Relaxed structures from a DFT study of these cases:
- H2 adsorbed on AlN(0001), with NH2 on three in four of the top Al atoms and NH3 on the rest, carrying the product of N-H* + Mo(NtBu)2(NMe2)2 → N-Mo(NtBu)2(NMe2)* + HNMe2
- the reaction Mo(NtBu)2(NMe2)* + H2 → MoH(NtBu)2* + HNMe2 on AlN(0001), with NH2 on three in four of the top Al atoms and NH3 on the rest, carrying the product of N-H* + Mo(NtBu)2(NMe2)2 → N-Mo(NtBu)2(NMe2)* + HNMe2
- the reaction Mo(NtBu)2(NMe2)* + H2 → MoH(NtBu)(NHtBu)(NMe2)* on AlN(0001), with NH2 on three in four of the top Al atoms and NH3 on the rest, carrying the product of N-H* + Mo(NtBu)2(NMe2)2 → N-Mo(NtBu)2(NMe2)* + HNMe2

They can include metastable forms and reference structures, such as a clean host or a free molecule. Learned potentials proposed many of the starting structures, and made any amorphous part.

A slab (Al48C10H61MoN63), relaxed in r2SCAN+rVV10 with the first 57 atoms held:
183
Lattice="10.7517 0 0 -5.3759 9.3113 0 0 0 32.5" pbc="T T F"
H 1.787 0.009 6
H -0.886 1.552 6
H 1.786 3.095 6
H 7.163 3.113 6
H 4.49 4.656 6
H 1.787 6.216 6
H 7.163 6.199 6
H -0.885 7.759 6
H 1.787 9.303 6
N 7.169 0.002 7.022
N 4.48 1.552 7.023
N 9.854 1.552 7.022
N 1.793 3.106 7.022
N 7.169 3.103 7.022
N -0.896 4.656 7.023
N 4.478 4.656 7.022
N -3.583 6.209 7.023
N 1.793 6.206 7.022
N -0.897 7.76 7.023
N 4.48 7.759 7.023
N -3.583 9.31 7.023
Al 3.621 0.063 7.587
Al 0.896 1.552 7.617
Al 6.199 1.552 7.587
Al 3.62 3.04 7.587
Al -1.755 3.167 7.587
Al 0.823 4.656 7.587
Al 6.272 4.656 7.617
Al -1.755 6.144 7.587
Al 3.62 6.271 7.587
Al 0.896 7.76 7.617
Al 6.199 7.759 7.587
Al 3.621 9.248 7.587
N 3.584 0 9.482
N 8.96 0 9.482
N 0.896 1.552 9.482
N 6.272 1.552 9.482
N -1.792 3.104 9.482
N 3.584 3.104 9.482
N 0.896 4.656 9.482
N 6.272 4.656 9.482
N -1.792 6.208 9.482
N 3.584 6.208 9.482
N -4.48 7.759 9.482
N 0.896 7.759 9.482
Al 1.792 0 10.07
Al 7.168 0 10.07
Al -0.896 1.552 10.07
Al 4.48 1.552 10.07
Al 1.792 3.104 10.07
Al 7.168 3.104 10.07
Al -0.896 4.656 10.07
Al 4.48 4.656 10.07
Al -3.584 6.208 10.07
Al 1.792 6.208 10.07
Al -0.896 7.759 10.07
Al 4.48 7.759 10.07
N 1.787 0.007 11.949
N 1.787 3.098 11.949
N 4.484 4.655 11.948
N 1.791 6.213 11.947
N 7.164 6.202 11.945
N -0.888 7.76 11.944
N 7.169 -0.001 11.956
N -0.893 1.551 11.954
N 4.482 1.554 11.955
N 7.17 3.106 11.955
N -0.897 4.65 11.96
N 4.476 7.763 11.958
Al -1.795 6.213 12.549
Al 8.96 0.008 12.582
Al 0.89 1.554 12.588
Al 6.277 1.554 12.568
Al 3.578 3.109 12.559
Al 8.96 3.092 12.58
Al 0.904 4.657 12.557
Al 6.271 4.653 12.58
Al 3.582 6.203 12.561
Al -4.477 7.758 12.553
Al 0.899 7.76 12.58
Al -1.794 9.307 12.55
N 3.573 3.108 14.438
N 0.908 4.662 14.432
N -1.795 6.216 14.421
N 3.585 6.2 14.441
N -4.476 7.754 14.426
N -1.796 9.305 14.424
N 8.962 0.008 14.476
N 0.89 1.556 14.474
N 6.27 1.558 14.455
N -1.784 3.091 14.474
N 6.27 4.652 14.458
N 0.9 7.761 14.459
Al 4.466 1.549 14.969
Al -0.891 4.668 14.959
Al 4.488 7.752 14.981
Al 7.154 0.006 15.083
Al 1.784 3.108 15.078
Al 7.17 3.111 15.092
Al 4.482 4.647 15.071
Al -3.582 6.207 15.06
Al 1.796 6.214 15.071
Al -0.899 7.758 15.064
Al -3.585 9.308 15.052
Al -0.875 1.552 15.151
N 7.043 0.001 16.927
N 4.36 1.551 16.905
N 1.68 3.137 16.934
N 7.207 3.214 16.936
N 4.479 4.548 16.938
N -0.864 4.74 16.875
N 7.119 6.202 16.922
N 1.863 6.259 16.938
N 4.531 7.643 16.921
N -0.877 7.702 16.928
N -3.525 9.304 16.899
H 8.856 0.923 17.036
N 9.753 1.435 17.028
H 3.477 1.067 17.168
H 4.364 2.532 17.229
H -0.047 4.215 17.224
H -1.717 4.317 17.244
H 7.175 5.225 17.219
H -0.821 5.734 17.168
H 5.379 7.106 17.187
H 3.673 7.162 17.238
H -0.069 8.252 17.224
H 1.062 0.457 17.338
H 5.151 1.04 17.296
H 1.522 2.226 17.347
H 5.295 4.995 17.344
H 1.794 5.326 17.336
H 1.058 6.737 17.329
H -3.568 8.371 17.293
H 4.589 8.572 17.341
H 7.829 2.594 17.436
H 2.504 3.485 17.411
H 3.702 5.052 17.351
H -2.82 6.625 17.358
H -1.663 8.18 17.356
H 7.12 0.817 17.518
H 6.344 3.281 17.458
H 2.001 8.518 17.459
Mo -0.84 1.735 18.999
H -4.103 7.544 19.192
H 3.008 0.077 19.296
H 5.804 0.26 19.325
H 0.881 5.075 19.55
H -1.539 5.453 19.533
N 0.494 0.819 19.682
N 8.366 1.24 19.665
N -0.594 3.571 19.663
H 8.112 4.069 19.654
H 4.291 4.396 19.695
H 1.493 3.438 19.837
H 5.847 1.928 19.941
H 2.286 7.975 19.861
C -1.685 4.467 19.999
C 0.683 4.125 20.069
C 6.029 0.881 20.195
C -4.432 7.791 20.202
C 2.735 0.227 20.341
H 5.249 7.592 20.269
H 4.216 4.534 20.424
C -4.131 9.255 20.545
H 2.968 1.259 20.615
C 7.475 0.677 20.651
C 2.377 8.492 20.819
H -3.911 7.128 20.898
H 5.345 0.597 20.995
H -2.043 8.868 20.963
H 0.691 4.335 21.149
H -1.741 4.626 21.087
H 3.385 8.332 21.203
H 1.663 8.049 21.519
H 7.448 2.474 21.862
C 0.866 0.224 22.005
C 7.695 1.417 21.977
H 1.014 1.281 22.235
H 5.195 9.288 22.181
H 8.738 1.342 22.285
H -3.894 8.938 22.681
H 7.061 0.993 22.76

A slab (Al48C10H59MoN63), relaxed in r2SCAN+rVV10 with the first 57 atoms held:
181
Lattice="10.7517 0 0 -5.3759 9.3113 0 0 0 32.5" pbc="T T F"
H 1.787 0.009 6
H -0.886 1.552 6
H 1.786 3.095 6
H 7.163 3.113 6
H 4.49 4.656 6
H 1.787 6.216 6
H 7.163 6.199 6
H -0.885 7.759 6
H 1.787 9.303 6
N 7.169 0.002 7.022
N 4.48 1.552 7.023
N 9.854 1.552 7.022
N 1.793 3.106 7.022
N 7.169 3.103 7.022
N -0.896 4.656 7.023
N 4.478 4.656 7.022
N -3.583 6.209 7.023
N 1.793 6.206 7.022
N -0.897 7.76 7.023
N 4.48 7.759 7.023
N -3.583 9.31 7.023
Al 3.621 0.063 7.587
Al 0.896 1.552 7.617
Al 6.199 1.552 7.587
Al 3.62 3.04 7.587
Al -1.755 3.167 7.587
Al 0.823 4.656 7.587
Al 6.272 4.656 7.617
Al -1.755 6.144 7.587
Al 3.62 6.271 7.587
Al 0.896 7.76 7.617
Al 6.199 7.759 7.587
Al 3.621 9.248 7.587
N 3.584 0 9.482
N 8.96 0 9.482
N 0.896 1.552 9.482
N 6.272 1.552 9.482
N -1.792 3.104 9.482
N 3.584 3.104 9.482
N 0.896 4.656 9.482
N 6.272 4.656 9.482
N -1.792 6.208 9.482
N 3.584 6.208 9.482
N -4.48 7.759 9.482
N 0.896 7.759 9.482
Al 1.792 0 10.07
Al 7.168 0 10.07
Al -0.896 1.552 10.07
Al 4.48 1.552 10.07
Al 1.792 3.104 10.07
Al 7.168 3.104 10.07
Al -0.896 4.656 10.07
Al 4.48 4.656 10.07
Al -3.584 6.208 10.07
Al 1.792 6.208 10.07
Al -0.896 7.759 10.07
Al 4.48 7.759 10.07
N 1.786 0.008 11.949
N 1.787 3.098 11.949
N 4.484 4.654 11.948
N 1.792 6.212 11.946
N 7.163 6.202 11.944
N -0.889 7.759 11.943
N 7.17 0 11.956
N -0.893 1.551 11.954
N 4.481 1.555 11.954
N 7.171 3.107 11.955
N -0.897 4.65 11.959
N 4.476 7.762 11.958
Al -1.796 6.212 12.548
Al -1.795 9.307 12.549
Al 8.961 0.008 12.582
Al 0.889 1.555 12.59
Al 6.276 1.554 12.565
Al 3.577 3.109 12.56
Al 8.961 3.092 12.581
Al 0.904 4.658 12.557
Al 6.271 4.654 12.58
Al 3.583 6.202 12.562
Al -4.476 7.758 12.553
Al 0.899 7.76 12.577
N 6.268 1.559 14.449
N 3.572 3.107 14.44
N 0.906 4.664 14.432
N -1.797 6.215 14.419
N 3.587 6.198 14.442
N -4.474 7.755 14.427
N -1.796 9.305 14.42
N 8.966 0.007 14.477
N 0.889 1.559 14.477
N -1.784 3.089 14.478
N 6.269 4.654 14.458
N 0.901 7.761 14.454
Al 4.466 1.546 14.967
Al -0.894 4.669 14.961
Al 4.491 7.75 14.983
Al 7.155 0.007 15.075
Al 1.784 3.11 15.081
Al 7.166 3.111 15.088
Al 4.483 4.645 15.076
Al -3.581 6.208 15.065
Al 1.798 6.217 15.072
Al -0.897 7.757 15.056
Al -3.586 9.308 15.054
Al -0.874 1.551 15.155
N 7.043 0.013 16.916
N 4.365 1.54 16.905
N 1.691 3.175 16.937
N 7.22 3.205 16.927
N 4.487 4.525 16.941
N -0.829 4.76 16.874
N 7.113 6.196 16.927
N 1.879 6.279 16.938
N 4.533 7.632 16.921
N -0.872 7.698 16.918
N -3.52 9.298 16.898
H 8.868 0.906 17.042
N 9.757 1.433 17.044
H -0.805 5.762 17.149
H 3.479 1.06 17.166
H 4.378 2.524 17.223
H 0.029 4.273 17.185
H 7.191 5.215 17.206
H 5.378 7.086 17.187
H 3.668 7.153 17.225
H -0.069 8.256 17.211
H 5.153 1.022 17.294
H -1.636 4.314 17.309
H 5.314 4.951 17.348
H 1.825 5.347 17.341
H 1.075 6.753 17.335
H -1.666 8.176 17.332
H -3.617 8.373 17.302
H 4.594 8.556 17.348
H 1.123 0.517 17.355
H 1.423 2.321 17.408
H 7.919 2.644 17.393
H 2.543 3.465 17.402
H 3.722 5.028 17.378
H -2.849 6.638 17.384
H 7.11 0.845 17.486
H 6.385 3.233 17.494
H 2.021 8.55 17.461
Mo -0.868 1.71 19.017
H -2.558 8.866 19.205
H 0.75 8.872 19.327
H 3.248 2.001 19.534
H 0.868 4.116 19.515
H -0.276 5.469 19.525
N -1.154 3.555 19.648
H -2.669 5.021 19.555
H 2.804 7.454 19.566
N 8.534 0.82 19.702
N 0.707 1.264 19.664
H 7.522 3.379 19.918
C -0.068 4.473 19.943
C 8.325 4.092 20.093
H -3.874 8.051 20.066
C -3.072 8.787 20.162
C 6.319 0.023 20.296
H 5.958 1.054 20.266
C 2.859 1.888 20.548
C 1.74 0.839 20.578
C 2.966 7.869 20.565
C 2.438 9.305 20.643
H 4.036 7.845 20.781
H 2.485 2.857 20.885
H -2.361 8.434 20.914
H 0.059 4.592 21.029
H 0.371 8.791 21.052
H 3.678 1.584 21.204
H -2.394 4.334 21.166
H 2.447 7.233 21.287
C 1.163 0.74 21.993
H -4.962 9.259 22.037
C 8.011 0.564 22.053
H 7.637 1.588 22.098
H 9.067 0.573 22.317
H 0.69 1.682 22.278
H 1.951 0.508 22.714
H 2.092 9.273 22.786
